Relaxed structures from a DFT study of the aqueous equilibrium [Zn(H2O)6]²⁺ + C5H5N ⇌ [Zn(C5H5N)(H2O)5]²⁺ + H2O; ligand, in any protonation state: pyridine

They can include metastable forms and fragments. Learned potentials proposed many of the starting structures.

A dissolved species (5 C, 15 H, 1 N, 5 O and 1 Zn atoms, charge +2, singlet), relaxed in B3LYP-D4 in a continuum of water:
27
pbc="F F F"
Zn 1.135 -0.316 0.293
C -1.186 0.404 -1.472
C -2.476 0.783 -1.833
C -3.414 1.024 -0.826
C -3.026 0.877 0.507
C -1.717 0.492 0.786
N -0.816 0.261 -0.186
H -0.422 0.209 -2.226
H -2.735 0.886 -2.889
H -4.435 1.321 -1.078
H -3.724 1.054 1.327
H -1.372 0.365 1.814
O 3.132 -0.877 0.829
O 1.104 -1.962 -1.102
O 0.561 -1.642 1.895
O 2.083 0.886 -1.226
O 1.364 1.277 1.721
H 0.234 -2.368 -1.242
H 2.002 0.51 -2.118
H 0.87 2.089 1.522
H 3.772 -0.863 0.099
H -0.273 -2.116 1.738
H 1.696 -2.695 -0.869
H 2.282 1.56 1.861
H 0.435 -1.182 2.742
H 1.716 1.782 -1.296
H 3.211 -1.758 1.23

A dissolved species (5 C, 13 H, 1 N, 4 O and 1 Zn atoms, charge +2, singlet), relaxed in B3LYP-D4 in a continuum of water:
24
pbc="F F F"
Zn 1.257 -0.388 -0.132
C -0.976 1.498 0.221
C -2.288 1.938 0.363
C -3.319 0.995 0.355
C -3 -0.357 0.206
C -1.664 -0.721 0.071
N -0.673 0.193 0.078
H -0.139 2.2 0.221
H -2.492 3.003 0.477
H -4.359 1.31 0.463
H -3.773 -1.127 0.194
H -1.369 -1.765 -0.048
O 1.867 -1.83 -1.463
O 1.138 -1.974 1.29
O 1.72 1.104 -1.595
O 2.785 0.452 0.961
H 1.467 -2.71 -1.37
H 1.794 -1.597 -2.404
H 0.7 -1.743 2.125
H 1.988 -2.371 1.543
H 1.07 1.194 -2.311
H 2.581 1.017 -2.036
H 2.897 1.413 0.873
H 2.786 0.266 1.915

A dissolved species (5 C, 15 H, 1 N, 5 O and 1 Zn atoms, charge +2, singlet), relaxed in B3LYP-D4 in a continuum of water:
27
pbc="F F F"
Zn -1.036 -0.488 0.115
C 1.035 1.375 -1.025
C 2.285 1.945 -1.252
C 3.394 1.419 -0.585
C 3.212 0.341 0.284
C 1.929 -0.174 0.453
N 0.861 0.335 -0.189
H 0.142 1.757 -1.524
H 2.38 2.786 -1.94
H 4.388 1.845 -0.74
H 4.048 -0.102 0.826
H 1.744 -1.018 1.12
O -2.028 1.425 0.118
O -0.801 -0.447 2.261
O -1.441 -0.718 -1.981
O -0.368 -2.539 0.129
O -2.981 -1.354 0.436
H -0.331 0.328 2.611
H -1.16 0.011 -2.558
H -2.959 -2.233 0.847
H -2.904 1.427 -0.301
H 0.122 -2.779 0.932
H -2.38 -0.86 -2.183
H -1.635 -0.489 2.756
H 0.229 -2.759 -0.605
H -2.169 1.789 1.007
H -3.578 -0.824 0.989

A dissolved species (5 C, 15 H, 1 N, 5 O and 1 Zn atoms, charge +2, singlet), relaxed in B3LYP-D4 in a continuum of water:
27
pbc="F F F"
Zn 0.403 -0.55 -0.851
C -1.175 1.519 0.642
C -1.724 2.207 1.721
C -1.43 1.773 3.015
C -0.594 0.666 3.183
C -0.083 0.034 2.052
N -0.37 0.453 0.806
H -1.382 1.823 -0.386
H -2.37 3.068 1.541
H -1.846 2.291 3.883
H -0.337 0.292 4.175
H 0.575 -0.832 2.139
O 0.952 1.285 -1.832
O 1.172 -1.606 -2.569
O -0.057 -2.486 -0.045
O -1.481 -0.521 -1.907
O 2.375 -0.746 -0.004
H 3.067 -0.265 -0.487
H -0.911 -2.548 0.412
H 2.131 -1.521 -2.696
H 1.604 1.171 -2.542
H -1.737 -1.382 -2.277
H 2.697 -1.66 0.06
H -0.069 -3.193 -0.711
H 0.775 -1.338 -3.414
H -1.503 0.095 -2.658
H 1.319 1.971 -1.251

A dissolved species with 12 outer waters (5 C, 39 H, 1 N, 17 O and 1 Zn atoms, charge +2, singlet), relaxed in B3LYP-D4 in a continuum of water:
63
pbc="F F F"
Zn -0.376 0.493 0.109
C -1.666 2.16 2.26
C -2.042 2.581 3.534
C -1.694 1.791 4.632
C -0.985 0.608 4.415
C -0.644 0.261 3.11
N -0.977 1.024 2.055
H -1.918 2.747 1.376
H -2.597 3.513 3.654
H -1.973 2.094 5.644
H -0.694 -0.042 5.242
H -0.085 -0.651 2.898
O 0.296 2.497 -0.337
O 0.247 -0.167 -1.828
O -1.101 -1.576 0.461
O -2.318 0.913 -0.723
O 1.609 0.008 0.845
H 2.323 0.109 0.168
H -1.863 -1.599 1.061
H 0.818 -0.975 -1.772
H 0.963 2.486 -1.06
H -2.421 0.417 -1.57
H 1.625 -0.955 1.08
H -1.371 -2.112 -0.332
H -0.545 -0.393 -2.379
H -2.394 1.869 -0.954
H 0.701 2.981 0.435
O 1.956 -4.321 3.211
H 1.253 -4.953 3.431
H 2.118 -3.843 4.039
O -2.081 3.626 -1.134
H -2.047 3.922 -2.056
H -1.152 3.39 -0.902
O 1.937 1.865 -2.456
H 1.964 2.251 -3.344
H 1.287 1.122 -2.489
O 2.062 -2.205 -1.519
H 2.77 -1.528 -1.467
H 1.903 -2.483 -0.589
O -2.975 -0.558 -5.557
H -2.281 -0.252 -6.163
H -3.704 0.069 -5.687
O 1.348 -2.654 1.112
H 0.379 -2.511 1.057
H 1.525 -3.25 1.878
O 3.549 0.133 -1.092
H 4.462 0.377 -0.878
H 3.196 0.844 -1.676
O -2.155 -0.679 -2.931
H -2.222 -1.613 -2.628
H -2.447 -0.643 -3.872
O 1.327 3.775 1.782
H 0.59 4.077 2.334
H 1.744 3.033 2.292
O 0.449 -3.894 -2.973
H 0.418 -3.674 -3.916
H 1.123 -3.288 -2.588
O 2.414 1.577 2.959
H 2.163 0.958 2.231
H 3.383 1.585 2.962
O -1.79 -3.073 -1.692
H -2.387 -3.82 -1.536
H -0.997 -3.441 -2.167
